Relaxed structures: amorphous SiO2/HfO2 with an oxide layer of 75% Ga and 25% B

Each slab has the added oxide between SiO2 below and HfO2 above. Learned potentials melted, quenched and relaxed it. DFT then relaxed only its middle, for up to 12 steps.

A slab (B2Ga6Hf24O108Si24), relaxed in r2SCAN:
164
Lattice="10.5 0 0 0 10.5 0 0 0 29" pbc="T T F"
O 0.076 7.246 5.301
O 2.615 6.814 5.477
O 7.717 6.801 5.83
O 3.907 4.44 5.881
O 1.752 9.341 5.943
O 5.443 2.107 5.967
O 6.523 4.466 6.018
O 3.986 0.092 6.127
O 5.176 6.732 6.119
Si 1.427 7.761 6.052
Si 9.23 7.217 6.23
Si 3.738 6.014 6.309
O 6.92 10.473 6.313
Si 5.208 3.607 6.444
O 9.103 8.836 6.416
Si 5.449 0.635 6.647
Si 6.545 5.991 6.586
Si 2.524 10.424 6.874
O 1.488 1.186 7.1
Si 8.323 10.082 7.083
O 9.348 0.839 7.285
O 10.342 3.313 7.314
O 9.539 5.99 7.274
O 1.266 7.563 7.669
Si 0.108 1.765 7.795
O 3.376 6.123 7.894
O 5.057 3.62 8.061
Si 10.142 4.735 8.095
O 6.45 5.825 8.237
O 5.37 0.556 8.266
O 2.964 9.984 8.393
O 7.96 9.428 8.51
O 1.083 5.178 8.705
Si 2.001 6.512 8.665
Si 5.653 4.68 9.124
O 9.065 4.444 9.213
Si 4.172 0.146 9.272
O 0.214 1.787 9.428
O 6.691 3.803 9.98
O 2.447 7.219 10.014
O 4.176 1.493 10.128
Si 8.026 9.23 10.129
O 4.685 5.297 10.278
O 7.81 7.632 10.378
O 4.125 9.403 10.395
Si 8.183 4.022 10.469
O 9.473 9.666 10.772
Si 10.278 2.328 10.9
O 8.681 2.576 11.002
Si 2.89 8.466 10.958
O 1.52 9.349 11.113
O 7 10.093 11.057
O 0.391 3.816 11.238
O 10.189 7.274 11.324
O 8.311 5.238 11.52
Si 8.613 6.82 11.547
Si 0.085 8.839 11.617
Si 4.311 1.729 11.717
Si 4.265 4.682 11.716
O 2.673 4.727 11.822
O 4.879 3.215 11.95
O 0.239 1.343 12.1
O 2.777 1.686 12.107
O 3.1 7.855 12.422
Si 1.224 4.46 12.48
Si 6.299 9.979 12.536
O 5.203 0.688 12.562
O 5.755 8.507 12.703
Si 1.5 1.747 13.045
O 8.146 7.321 12.988
O 4.782 5.479 13.058
O 0.739 5.733 13.315
Ga 4.573 7.383 13.327
O 0.058 8.993 13.312
O 1.304 3.261 13.585
O 7.268 10.174 13.873
Ga 9.11 8.146 14.204
O 1.785 0.78 14.253
Ga 1.439 9.503 14.703
O 3.862 2.774 14.839
Hf 4.078 4.725 14.988
Ga 0.977 6.246 15.03
O 4.42 6.912 15.085
O 3.404 9.69 15.098
B 7.09 9.736 15.193
O 9.735 6.844 15.428
O 1.797 7.818 15.482
O 8.085 8.795 15.61
Hf 3.51 1.077 15.766
O 2.23 5.125 15.906
O 0.242 10.123 15.984
O 6.108 10.124 16.023
Ga 3.571 8.131 16.14
O 5.448 4.583 16.28
B 0.66 0.608 16.799
O 1.879 1.212 16.82
Hf 8.942 7.41 17.215
O 4.418 1.286 17.633
O 4.136 8.989 17.668
O 10.278 1.057 17.794
O 0.273 6.465 17.846
O 7.227 6.372 17.869
O 3.754 6.512 17.851
O 7.429 1.034 18.013
Hf 1.974 5.231 18.014
Hf 5.384 5.151 18.147
Hf 5.756 10.235 18.111
O 9.991 8.854 18.239
O 7.573 8.957 18.223
O 0.993 3.644 18.398
Ga 8.909 10.388 18.36
O 3.599 4.04 18.558
O 5.939 3.552 19.187
Hf 3.916 2.237 19.383
Hf 3.742 7.866 19.449
Hf 0.215 2.252 19.454
Hf 0.477 7.658 19.548
Hf 7.433 2.334 19.561
O 9.046 3.379 19.558
Hf 7.079 7.534 19.596
O 2.065 8.843 19.606
O 5.517 8.895 19.733
O 2.133 1.46 19.937
O 2.039 6.239 19.894
O 9.014 6.908 19.914
O 9.075 0.789 20.038
O 5.542 1.041 19.958
O 5.474 6.294 19.954
O 0.31 2.241 21.647
O 3.801 2.241 21.646
O 7.307 2.237 21.644
O 0.313 7.489 21.628
O 3.796 7.489 21.629
O 7.307 7.483 21.625
O 0.308 4.959 21.839
O 3.808 4.96 21.84
O 7.308 4.955 21.83
O 0.311 10.213 21.829
O 3.807 10.214 21.829
O 7.308 10.209 21.823
Hf 2.058 0.832 22.127
Hf 5.559 0.827 22.122
Hf 9.06 0.826 22.122
Hf 2.058 6.077 22.118
Hf 5.559 6.071 22.113
Hf 9.058 6.07 22.113
Hf 0.308 3.49 23.234
Hf 3.808 3.49 23.233
Hf 7.308 3.488 23.23
Hf 0.31 8.737 23.214
Hf 3.807 8.738 23.215
Hf 7.309 8.735 23.209
O 2.057 2.194 23.609
O 5.559 2.192 23.599
O 9.058 2.189 23.602
O 2.057 7.444 23.593
O 5.556 7.442 23.58
O 9.059 7.439 23.581
O 2.058 9.887 23.646
O 5.56 9.883 23.641
O 9.057 9.88 23.639
O 2.058 4.639 23.652
O 5.561 4.636 23.652
O 9.055 4.635 23.651

A slab (B2Ga6Hf24O108Si24), relaxed in r2SCAN:
164
Lattice="10.5 0 0 0 10.5 0 0 0 28" pbc="T T F"
O 3.287 2.171 5.118
O 3.533 9.895 5.062
O 1.272 0.677 5.151
O 3.229 7.18 5.411
O 9.991 2.781 5.505
O 2.45 4.68 5.628
Si 2.821 0.724 5.665
O 5.011 3.895 5.806
O 9.232 0.253 5.854
Si 0.002 1.269 5.912
O 7.404 2.807 5.961
Si 3.462 3.5 6.025
Si 3.416 8.642 6.092
Si 2.376 6.126 6.323
Si 8.826 3.444 6.433
O 8.62 5.064 6.531
O 0.836 6.633 6.485
Si 6.089 3.212 6.809
O 1.993 8.897 6.888
O 4.726 8.61 7.026
O 7.237 9.408 6.979
O 6.768 6.92 7.225
Si 8.752 9.887 7.153
O 3.221 0.674 7.271
O 9.786 8.64 7.326
Si 0.744 7.982 7.415
O 0.48 1.343 7.471
O 5.498 1.942 7.631
O 3.233 3.182 7.624
Si 7.53 5.58 7.647
Si 6.188 8.374 7.643
O 3.021 6.167 7.838
O 6.457 4.384 7.86
O 9.069 2.975 7.975
Si 3.953 1.817 8.173
O 8.807 0.345 8.473
Si 9.789 1.639 8.532
O 1.121 7.521 8.952
O 8.302 5.681 9.071
Si 2.487 6.668 9.276
O 6.022 8.419 9.25
O 3.893 1.934 9.757
O 3.613 7.556 9.995
O 10.151 1.941 10.079
O 2.232 5.365 10.208
O 4.321 10.037 10.303
O 8.514 7.82 10.374
Si 4.852 8.518 10.379
Si 8.228 6.217 10.578
Si 3.915 0.908 10.994
O 6.782 5.827 11.238
O 9.648 10.213 11.173
Si 9.661 1.298 11.49
Si 9.273 8.704 11.483
O 2.417 0.811 11.611
O 9.44 5.658 11.562
Si 2.604 4.925 11.72
O 0.143 7.934 11.902
O 5.372 8.245 11.861
O 4.185 5.205 12.006
O 8.224 1.738 12.064
O 2.264 3.386 12.056
O 4.85 1.419 12.229
Si 5.785 5.251 12.397
Si 0.053 6.432 12.489
Si 1.84 1.935 12.643
O 1.524 5.771 12.633
O 0.223 1.761 12.651
O 8.155 8.598 12.703
O 6.316 3.837 12.927
Hf 6.787 1.933 13.382
O 5.857 6.299 13.69
O 6.278 0.05 13.815
Hf 5.665 8.667 13.774
Ga 4.143 0.755 13.916
O 9.962 6.621 14.01
B 8.596 8.813 13.975
O 2.513 1.655 14.092
O 9.79 9.425 14.121
O 3.915 9.485 14.095
O 5.038 2.273 14.844
O 7.71 8.439 14.943
O 9.356 4.367 15.07
O 7.919 1.746 15.158
Si 10.018 5.792 15.388
Ga 5.418 5.986 15.418
Ga 9.499 2.638 15.471
Ga 10.22 10.203 15.61
O 0.336 1.393 15.718
B 4.421 3.101 15.693
O 4.264 4.518 15.727
O 5.433 7.801 15.777
O 1.043 5.644 15.91
O 9.235 6.616 16.636
O 3.702 2.588 16.795
Hf 7.223 8.169 16.88
O 1.016 9.7 16.883
O 8.867 9.984 16.924
O 6.557 5.981 16.965
Hf 2.32 4.754 17.109
O 6.339 10.001 17.054
Hf 2.051 1.094 17.216
O 6.368 3.011 17.235
O 3.201 6.668 17.224
O 3.425 9.943 17.178
Hf 7.43 1.205 17.344
O 8.973 2.811 17.306
O 1.316 3.021 17.297
Ga 2.341 8.361 17.577
Ga 7.237 4.498 17.868
Hf 4.779 2.869 18.64
O 0.717 4.983 18.57
Hf 4.741 6.436 18.637
Hf 9.931 6.519 18.589
O 0.731 8.037 18.632
O 5.903 8.058 18.58
Hf 9.997 9.846 18.612
Hf 4.866 9.892 18.555
O 0.626 1.075 18.691
Hf 10.33 3.062 18.672
O 5.882 1.167 18.822
O 3.352 4.589 18.913
O 8.602 8.156 18.924
O 3.293 1.301 19.003
O 8.659 4.753 19.018
O 8.548 0.947 19.06
O 5.81 4.696 19.077
O 3.446 8.228 19.134
O 4.488 2.92 20.692
O 9.741 2.915 20.708
O 4.489 6.422 20.688
O 9.74 6.417 20.708
O 4.487 9.923 20.691
O 9.739 9.913 20.705
O 1.963 2.92 20.89
O 7.215 2.923 20.896
O 1.96 6.42 20.885
O 7.217 6.425 20.897
O 1.96 9.917 20.886
O 7.213 9.927 20.898
Hf 3.08 1.17 21.172
Hf 8.331 1.173 21.192
Hf 3.079 4.672 21.172
Hf 8.332 4.673 21.192
Hf 3.079 8.17 21.17
Hf 8.331 8.176 21.191
Hf 0.5 2.917 22.287
Hf 5.741 2.924 22.279
Hf 0.499 6.418 22.287
Hf 5.741 6.425 22.277
Hf 0.498 9.916 22.285
Hf 5.739 9.925 22.28
O 4.45 1.177 22.648
O 4.448 4.677 22.646
O 4.448 8.175 22.644
O 1.65 1.167 22.704
O 6.891 1.176 22.714
O 9.708 1.167 22.661
O 1.647 4.671 22.704
O 6.888 4.675 22.709
O 9.704 4.665 22.665
O 1.648 8.165 22.704
O 6.888 8.176 22.71
O 9.704 8.173 22.664

A slab (B2Ga6Hf24O108Si24), relaxed in r2SCAN:
164
Lattice="10.5 0 0 0 10.5 0 0 0 29" pbc="T T F"
O 6.418 1.572 5.418
O 6.151 4.342 5.444
O 4.098 6.416 5.419
O 1.29 6.825 5.463
O 8.534 3.008 5.59
O 9.166 7.465 5.563
O 7.341 9.453 5.724
O 0.769 2.7 5.989
Si 6.956 3.012 5.987
O 6.619 6.899 5.995
O 4.811 10.078 5.983
O 10.021 4.987 6.052
Si 5.498 5.743 6.051
Si 6.309 0.128 6.177
Si 10.364 6.546 6.193
Si 2.75 7.057 6.158
Si 7.791 7.989 6.277
O 2.642 0.963 6.448
Si 9.867 3.431 6.398
O 2.774 8.665 6.389
Si 3.431 10.082 6.811
Si 2.055 2.389 6.946
O 3.116 3.634 6.966
O 6.863 2.955 7.62
O 5.06 5.32 7.557
O 2.64 6.227 7.552
O 6.517 0.387 7.762
O 10.346 6.828 7.804
Si 3.524 4.917 7.91
O 8.091 8.083 7.885
O 9.66 3.035 7.973
O 3.594 10.123 8.418
O 1.585 2.335 8.504
Si 6.589 1.735 8.647
Si 9.029 7.041 8.724
O 8.13 5.674 8.898
Si 0.274 3.088 9.165
O 5.193 2.005 9.408
O 3.433 4.459 9.423
O 7.743 1.554 9.769
O 0.343 4.649 9.762
Si 3.836 9.652 9.975
O 9.544 7.676 10.095
O 5.295 8.983 10.246
Si 7.355 5.497 10.331
O 5.914 4.763 10.418
O 2.87 8.455 10.496
O 10.243 2.587 10.647
Si 4.322 4.615 10.753
O 7.013 7.024 10.776
O 3.705 0.502 10.899
O 7.646 9.658 10.898
Si 4.759 1.744 10.957
Si 7.556 0.763 11.17
Si 10.046 4.178 11.167
O 8.461 4.675 11.21
Si 6.525 8.508 11.174
O 3.672 5.947 11.43
O 4.195 3.169 11.531
Si 10.255 7.866 11.505
O 1.105 6.987 11.555
Si 2.715 7.273 11.619
O 6.101 1.237 11.755
O 10.498 9.451 11.775
O 8.742 1.03 12.228
O 0.186 4.612 12.568
O 9.266 7.198 12.684
Si 9.897 0.058 12.81
O 6.375 8.467 12.8
O 3.01 7.749 13.119
O 0.549 0.961 13.489
Ga 7.906 8.177 13.668
Ga 10.07 5.816 13.804
O 9.155 9.618 13.946
Ga 2.34 7.135 14.656
O 0.527 7.181 14.82
O 9.204 4.819 15
Si 0.867 1.175 15.082
O 1.998 2.252 15.427
O 8.266 7.632 15.35
O 5.504 3.708 15.517
O 2.88 5.466 15.549
O 6.068 6.064 15.484
O 9.97 1.859 15.717
O 0.982 10.176 15.692
O 3.588 7.96 15.779
Hf 9.932 8.885 15.817
O 5.123 0.373 15.942
B 6.262 4.754 15.896
B 8.792 1.192 16.12
O 7.765 2.108 16.16
Ga 4.417 6.378 16.22
Ga 4.563 9.303 16.537
O 8.751 10.415 16.461
Hf 9.138 3.819 16.638
Hf 5.742 2.046 16.659
Hf 2.478 3.758 16.665
O 7.213 4.673 16.903
O 0.583 4.029 17.155
Hf 7.677 6.82 17.225
O 6.049 8.33 17.214
O 3.933 2.564 17.506
O 9.374 8.066 17.534
O 4.748 5.717 17.84
O 9.252 5.499 17.925
O 3.851 9.197 18.259
O 9.172 2.241 18.419
O 6.227 1.9 18.625
O 2.354 4.47 18.646
O 0.841 9.181 18.95
Hf 0.428 5.364 19.072
O 7.454 7.51 19.133
O 2.043 1.488 19.195
Hf 5.875 8.8 19.204
Ga 0.32 1.92 19.408
O 2.14 6.778 19.449
Hf 9.361 8.786 19.427
O 7.533 10.052 19.376
Hf 3.952 1.883 19.466
Hf 3.822 5.493 19.526
Hf 7.882 1.45 19.681
Hf 2.532 8.697 19.652
O 4.808 0.126 20.097
O 9.833 0.392 20.087
O 0.031 3.683 20.078
O 4.615 3.679 20.101
O 10.097 7.043 20.088
O 4.705 7.356 20.089
O 3.444 1.921 21.7
O 8.694 1.921 21.703
O 3.444 5.423 21.7
O 8.694 5.421 21.703
O 3.445 8.921 21.7
O 8.694 8.919 21.702
O 0.722 1.918 21.902
O 5.973 1.92 21.898
O 0.722 5.417 21.901
O 5.973 5.419 21.897
O 0.723 8.918 21.899
O 5.972 8.92 21.897
Hf 4.862 0.171 22.184
Hf 10.111 0.166 22.187
Hf 4.861 3.671 22.183
Hf 10.11 3.667 22.188
Hf 4.86 7.17 22.183
Hf 10.11 7.167 22.188
Hf 2.197 1.917 23.287
Hf 7.447 1.919 23.288
Hf 2.198 5.417 23.288
Hf 7.447 5.419 23.288
Hf 2.199 8.916 23.287
Hf 7.446 8.919 23.287
O 1.053 0.166 23.713
O 3.495 0.169 23.657
O 6.302 0.17 23.709
O 8.743 0.168 23.66
O 1.052 3.668 23.715
O 3.493 3.669 23.656
O 6.302 3.671 23.711
O 8.743 3.671 23.661
O 1.054 7.167 23.712
O 3.494 7.17 23.659
O 6.302 7.17 23.709
O 8.743 7.17 23.662

A slab (B2Ga6Hf24O108Si24), relaxed in r2SCAN:
164
Lattice="10.5 0 0 0 10.5 0 0 0 29" pbc="T T F"
O 5.259 4.156 5.535
O 2.559 4.74 5.465
O 4.433 6.752 5.479
O 10.474 4.151 5.802
Si 4.066 5.213 5.913
O 2.59 8.597 5.912
O 5.955 1.586 6.02
O 5.133 9.379 5.975
O 7.864 3.404 6.213
O 10.284 9.016 6.19
Si 4.122 8.143 6.318
Si 6.244 3.152 6.399
Si 1.242 4.993 6.417
O 0.971 6.608 6.448
O 7.634 10.082 6.476
Si 6.064 0.06 6.633
Si 1.165 8.214 6.619
Si 9.262 3.897 6.877
Si 8.955 9.348 7.116
O 3.843 5.244 7.512
O 9.126 5.378 7.519
O 8.441 7.936 7.689
O 5.896 3.523 7.945
O 4.256 7.725 7.916
O 1.379 4.453 7.969
O 5.434 0.229 8.133
O 9.848 2.943 8.092
O 1.408 8.662 8.153
O 6.817 6.023 8.293
O 9.446 10.3 8.33
Si 8.358 6.497 8.369
Si 3.867 6.323 8.706
Si 6.134 4.733 9.007
Si 0.545 3.571 9.066
O 2.565 6.694 9.538
Si 1.655 8.036 9.614
Si 5.882 0.025 9.689
O 4.863 5.497 9.707
Si 8.805 0.117 9.798
O 7.36 9.872 9.766
O 1.31 2.552 10.044
O 10.472 4.753 10.029
O 8.557 6.533 9.952
O 8.519 1.712 10.052
O 6.968 3.939 10.204
O 0.326 7.475 10.307
O 4.899 9.465 10.393
O 5.963 1.467 10.461
Si 9.952 6.16 10.615
O 2.3 9.175 10.556
Si 7.248 2.435 10.777
O 9.676 10.061 11.035
Si 3.676 9.308 11.422
Si 1.627 2.589 11.659
O 3.19 3.034 11.852
O 9.759 5.92 12.198
O 1.856 6.019 12.312
O 3.769 7.892 12.27
O 3.678 0.056 12.378
O 1.276 1.19 12.36
O 7.647 2.455 12.385
O 0.694 3.666 12.435
Ga 10.413 0.058 12.552
Si 0.546 5.201 12.855
Si 2.507 7.289 13.065
Si 4.035 3.19 13.232
O 5.321 2.198 13.279
O 4.514 4.712 13.5
O 1.477 8.424 13.515
Si 6.874 1.963 13.748
Ga 3.472 0.749 13.985
O 7.17 0.411 14.094
O 10.087 10.21 14.277
O 3.137 2.529 14.41
O 0.43 5.369 14.438
O 2.948 6.609 14.526
Si 4.308 5.675 14.774
O 5.482 6.738 14.907
O 7.751 6.18 15.033
O 4.671 10.297 15.121
O 7.154 2.792 15.152
O 2.401 0.072 15.35
B 6.76 7.055 15.274
Hf 0.906 9.225 15.275
Ga 6.444 10.05 15.529
Ga 9.285 5.973 15.913
O 3.651 4.872 16.016
O 6.954 8.265 15.973
Hf 1.653 5.494 16.053
O 0.099 7.372 16.057
B 3.619 10.143 16.143
O 3.435 8.777 16.496
O 10.133 4.476 16.577
O 6.521 0.577 17.11
Hf 7.13 2.48 17.105
O 3.901 0.593 17.268
O 0.912 9.538 17.332
O 1.842 4.067 17.535
O 8.955 1.71 17.595
O 1.58 1.654 17.704
O 8.726 6.523 17.726
O 1.983 6.695 17.659
Hf 3.386 2.673 17.837
O 5.352 3.141 17.768
O 5.442 6.366 17.75
Hf 0.042 2.93 17.918
Ga 7.104 7.635 18.052
Hf 3.916 7.813 18.131
Hf 10.283 8.036 18.167
O 8.464 9.022 18.255
O 5.708 8.824 18.522
O 7.466 4.086 18.646
Hf 5.178 0.191 18.948
Hf 1.704 0.079 19.047
Hf 5.568 4.935 19.107
Hf 8.864 0.281 19.179
Hf 1.866 5.359 19.245
O 3.362 9.405 19.245
O 3.607 4.156 19.262
O 10.419 4.284 19.342
Ga 8.767 5.318 19.311
O 7.001 1.116 19.579
O 0.007 1.509 19.622
O 3.55 1.497 19.561
O 0.177 6.735 19.632
O 0.049 9.488 19.595
O 7.104 6.509 19.666
O 3.472 6.626 19.707
O 1.797 0.209 21.273
O 5.296 0.21 21.273
O 8.799 0.21 21.273
O 1.796 5.461 21.271
O 5.297 5.461 21.272
O 8.798 5.46 21.27
O 1.797 2.735 21.465
O 5.297 2.736 21.467
O 8.794 2.736 21.465
O 1.796 7.987 21.463
O 5.297 7.987 21.466
O 8.796 7.986 21.465
Hf 0.045 1.621 21.755
Hf 3.546 1.62 21.756
Hf 7.046 1.621 21.756
Hf 0.046 6.871 21.753
Hf 3.546 6.872 21.754
Hf 7.046 6.872 21.754
Hf 1.797 4.207 22.854
Hf 5.297 4.207 22.855
Hf 8.796 4.208 22.854
Hf 1.797 9.457 22.855
Hf 5.297 9.457 22.856
Hf 8.798 9.457 22.856
O 7.046 0.25 23.23
O 0.047 0.251 23.23
O 3.546 0.251 23.231
O 0.045 5.501 23.228
O 3.546 5.501 23.228
O 7.048 5.5 23.227
O 0.046 3.06 23.277
O 3.547 3.06 23.28
O 7.046 3.059 23.283
O 0.047 8.309 23.279
O 3.546 8.309 23.28
O 7.047 8.309 23.282

A slab (B2Ga6Hf24O108Si24), relaxed in r2SCAN:
164
Lattice="10.5 0 0 0 10.5 0 0 0 28" pbc="T T F"
O 8.712 0.802 5.012
O 0.924 1.578 5.127
O 3.571 0.845 5.179
O 3.072 6.178 5.168
O 9.361 3.34 5.254
O 2.744 3.464 5.268
O 6.132 10.405 5.41
O 8.337 8.736 5.453
Si 9.87 1.815 5.591
O 0.664 5.128 5.575
O 4.128 8.732 5.638
Si 2.43 1.911 5.696
O 8.807 6.131 5.663
Si 2.249 4.91 5.816
Si 7.721 10.218 5.755
Si 4.583 10.281 5.937
Si 9.651 4.77 5.997
Si 3.612 7.319 6.224
Si 8.448 7.494 6.494
O 4.711 6.505 7.102
O 9.931 1.533 7.195
O 7.008 7.413 7.187
O 2.352 7.602 7.234
O 2.51 1.845 7.323
O 2.392 4.998 7.441
O 7.852 10.403 7.368
O 4.439 0.126 7.54
O 9.295 4.494 7.57
O 9.434 7.773 7.772
O 7.606 2.42 7.864
Si 8.604 1.15 8.049
O 6.715 4.896 7.952
Si 6.062 6.389 7.962
Si 3.667 1.329 8.341
Si 7.96 3.932 8.323
Si 2.115 6.365 8.272
O 4.771 2.489 8.717
O 0.7 6.54 9.06
Si 10.058 7.683 9.248
O 3.157 6.494 9.521
O 6.025 6.946 9.463
O 0.148 9.177 9.535
O 3.045 0.471 9.574
O 9.018 0.831 9.554
O 8.28 3.971 9.893
Si 4.673 3.14 10.261
O 5.332 4.619 10.364
Si 10.051 10.41 10.406
O 9.105 7.265 10.527
O 3.096 3.366 10.582
Si 5.774 6.082 10.79
Si 3.298 10.139 10.927
O 0.673 0.941 10.957
Si 3.045 7.054 11.043
O 2.586 8.637 11.066
O 5.454 2.228 11.328
O 4.816 9.883 11.321
Ga 8.587 3.483 11.557
O 4.619 6.951 11.572
O 9.262 9.777 11.626
O 7.105 6.013 11.703
Ga 2.189 4.234 11.841
Si 8.141 7.299 11.84
O 2.134 6.016 11.914
O 2.914 0.743 12.115
O 7.131 8.502 12.092
Si 1.4 1.335 12.347
O 8.743 2.014 12.456
O 9.459 4.781 12.451
Ga 8.151 0.331 12.576
O 1.352 2.91 12.705
Ga 5.049 1.413 12.865
Hf 5.356 8.901 12.974
O 6.471 0.293 13.182
O 8.815 7.136 13.42
O 0.885 0.43 13.583
O 4.543 2.797 13.939
Si 9.205 5.514 13.859
O 4.004 7.757 13.883
O 8.95 10.15 14.215
O 4.38 10.405 14.297
O 7.904 5.004 14.737
O 0.088 5.615 14.674
Si 10.425 0.029 14.791
O 6.387 8.357 14.83
O 3.05 4.573 15.076
Hf 8.219 8.482 15.235
Si 4.058 3.329 15.344
B 4.907 10.498 15.536
Ga 4.646 7.706 15.589
O 0.288 9.169 15.645
O 10.445 1.253 15.849
O 5.688 1.037 15.945
Hf 1.557 5.502 15.957
O 3.241 2.333 16.407
O 2.826 7.184 16.431
O 5.228 3.787 16.459
Hf 7.012 5.021 16.493
O 8.225 6.926 16.527
O 4.598 9.485 16.499
O 7.912 3.016 16.712
O 8.091 10.044 16.654
Ga 7.243 1.27 16.767
O 5.388 6.452 16.765
O 0.749 3.784 16.919
Hf 1.376 1.693 17.134
O 0.346 6.711 17.232
Hf 1.378 8.459 17.262
O 2.205 10.433 17.566
O 2.498 5.117 17.999
B 1.4 4.158 18.238
Hf 4.123 3.159 18.322
O 8.13 4.981 18.263
Hf 9.068 3.083 18.431
Hf 4.043 6.617 18.371
Hf 9.142 6.788 18.365
Hf 4.022 9.894 18.476
O 7.833 1.356 18.613
O 2.136 2.93 18.625
Hf 8.827 10.006 18.58
O 10.426 1.465 18.691
O 2.744 8.246 18.743
O 4.831 1.336 18.819
O 7.956 8.317 18.822
O 10.463 8.675 18.78
O 5.072 4.86 18.945
O 5.186 8.318 18.949
O 0.225 4.579 18.998
O 4.004 3.109 20.58
O 9.259 3.127 20.579
O 4.01 6.598 20.585
O 9.262 6.626 20.578
O 4.003 10.121 20.589
O 9.256 10.115 20.587
O 1.281 3.12 20.781
O 6.533 3.118 20.767
O 1.289 6.621 20.778
O 6.535 6.614 20.769
O 1.282 10.117 20.794
O 6.528 10.119 20.783
Hf 0.17 1.37 21.072
Hf 5.412 1.369 21.069
Hf 0.169 4.872 21.065
Hf 5.413 4.864 21.063
Hf 0.169 8.367 21.076
Hf 5.421 8.363 21.067
Hf 2.753 3.116 22.168
Hf 7.997 3.122 22.16
Hf 2.752 6.612 22.17
Hf 8.003 6.617 22.16
Hf 2.754 10.116 22.177
Hf 8.001 10.119 22.168
O 4.043 1.369 22.546
O 9.289 1.376 22.534
O 4.043 4.855 22.54
O 9.29 4.876 22.53
O 4.045 8.359 22.534
O 9.293 8.368 22.543
O 1.602 1.37 22.602
O 6.85 1.375 22.593
O 1.6 4.87 22.597
O 6.848 4.869 22.589
O 1.604 8.362 22.607
O 6.854 8.365 22.591

A slab (B2Ga6Hf24O108Si24), relaxed in r2SCAN:
164
Lattice="10.5 0 0 0 10.5 0 0 0 29" pbc="T T F"
O 4.519 5.859 5.37
O 6.736 7.377 5.509
O 4.384 8.617 5.472
O 4.951 3.143 5.705
O 8.844 5.83 5.847
O 5.227 0.574 5.907
Si 5.155 7.275 5.893
O 8.979 3.137 6.046
O 2.621 10.382 6.159
O 0.638 4.596 6.304
Si 4.517 4.554 6.361
Si 8.043 7.101 6.444
Si 4.161 9.939 6.378
O 9.036 8.365 6.506
O 8.569 0.456 6.553
O 1.422 2.11 6.614
Si 9.541 4.578 6.563
Si 5.426 1.963 6.722
Si 8.461 1.982 7.068
O 3.075 4.313 7.054
Si 1.598 0.597 7.195
Si 1.624 3.633 7.168
O 6.899 2.22 7.287
Si 9.264 9.726 7.342
O 0.322 10.137 7.387
O 5.689 4.797 7.468
O 5.017 7.252 7.519
O 7.51 6.721 7.941
O 4.37 9.854 8.018
O 4.508 1.939 8.076
O 9.303 4.631 8.197
Si 6.006 6.187 8.24
O 9.339 2.092 8.449
O 2.257 0.732 8.673
O 1.1 3.578 8.721
O 8.564 9.489 8.81
Si 3.866 0.668 8.859
Si 10.008 3.449 9.082
O 5.792 6.385 9.82
O 10.343 7.568 10.16
Si 9.155 8.727 10.157
O 4.273 0.487 10.389
O 9.537 3.715 10.621
O 3.592 3.537 10.698
O 1.678 5.547 10.795
O 7.83 8.052 10.794
Si 6.752 6.871 11.042
O 9.824 9.966 10.982
Si 0.632 6.694 11.345
O 7.532 5.483 11.351
O 2.006 9.976 11.443
O 6.478 2.079 11.5
Si 2.75 4.611 11.591
Ga 4.881 2.82 11.733
Si 8.905 4.723 11.748
Si 3.507 10.479 11.712
Si 0.508 10.375 11.969
O 9.977 5.851 12.126
O 0.703 1.478 12.207
O 5.785 7.444 12.209
O 1.393 7.671 12.345
O 3.847 5.469 12.37
O 4.393 9.377 12.444
O 3.399 1.409 12.547
O 2.005 3.67 12.764
B 4.779 8.114 12.833
Si 1.942 2.1 13.043
Ga 7.154 2.505 13.126
O 8.478 3.927 13.135
O 0.06 9.801 13.416
O 5.452 3.478 13.465
O 8.109 1.239 13.937
O 4.135 7.539 13.904
Ga 2.216 7.608 13.959
Hf 4.804 5.342 14.125
O 6.588 5.888 14.42
O 1.867 5.952 14.502
O 1.859 1.605 14.579
Ga 8.081 4.94 14.749
B 0.525 9.677 14.676
O 1.658 9.032 15.055
O 9.369 6.159 15.177
Ga 8.489 0.262 15.297
O 10.222 10.158 15.706
O 4.018 4.948 15.981
Ga 2.127 5.071 15.964
Si 2.237 2.023 16.114
O 7.868 3.711 16.055
O 1.269 3.386 16.291
O 3.766 2.399 16.367
O 7.33 9.956 16.35
Si 9.596 6.551 16.682
O 0.292 7.565 17.001
O 1.831 0.832 17.183
Hf 0.866 9.441 17.53
O 8.381 7.205 17.582
Hf 4.38 3.86 17.711
O 9.664 5.187 17.68
O 1.898 5.478 17.724
O 6.089 5.094 17.782
O 5.987 2.55 17.965
Hf 7.699 3.732 17.988
Hf 7.568 9.01 18.029
O 9.455 2.443 18.098
O 5.574 8.178 18.139
O 2.715 8.384 18.066
O 9.461 9.811 18.19
Hf 0.635 3.766 18.372
O 2.533 3.096 18.533
Si 4.154 8.795 18.718
O 4.24 10.391 19.044
O 4.107 5.353 19.295
Hf 2.458 1.313 19.447
Hf 5.972 6.302 19.383
Hf 2.248 6.478 19.421
O 0.948 10.437 19.381
O 7.412 10.454 19.408
Hf 9.463 0.963 19.483
Hf 9.374 6.421 19.535
Hf 5.953 1.322 19.559
O 7.765 5.153 19.598
O 0.594 5.148 19.842
O 0.588 7.675 19.89
O 7.663 7.709 19.934
O 0.627 2.347 19.979
O 4.239 2.303 20.047
O 7.667 2.409 19.968
O 4.083 7.785 20.011
O 2.41 1.247 21.625
O 5.902 1.245 21.626
O 9.397 1.244 21.627
O 2.406 6.503 21.6
O 5.9 6.498 21.604
O 9.398 6.5 21.601
O 2.406 3.773 21.81
O 5.902 3.771 21.82
O 9.402 3.77 21.816
O 2.409 9.03 21.798
O 5.911 9.028 21.801
O 9.406 9.028 21.799
Hf 0.655 2.659 22.108
Hf 4.154 2.655 22.112
Hf 7.651 2.657 22.113
Hf 0.657 7.913 22.079
Hf 4.158 7.911 22.08
Hf 7.657 7.91 22.083
Hf 2.406 5.251 23.189
Hf 5.902 5.251 23.196
Hf 9.404 5.251 23.191
Hf 2.409 10.489 23.203
Hf 5.909 10.489 23.205
Hf 9.407 10.489 23.204
O 0.656 1.284 23.578
O 4.156 1.283 23.587
O 7.651 1.285 23.588
O 0.656 4.103 23.625
O 4.151 4.101 23.633
O 7.654 4.104 23.631
O 0.653 6.543 23.55
O 4.152 6.543 23.558
O 7.651 6.543 23.559
O 0.658 9.341 23.617
O 4.16 9.339 23.617
O 7.661 9.34 23.622
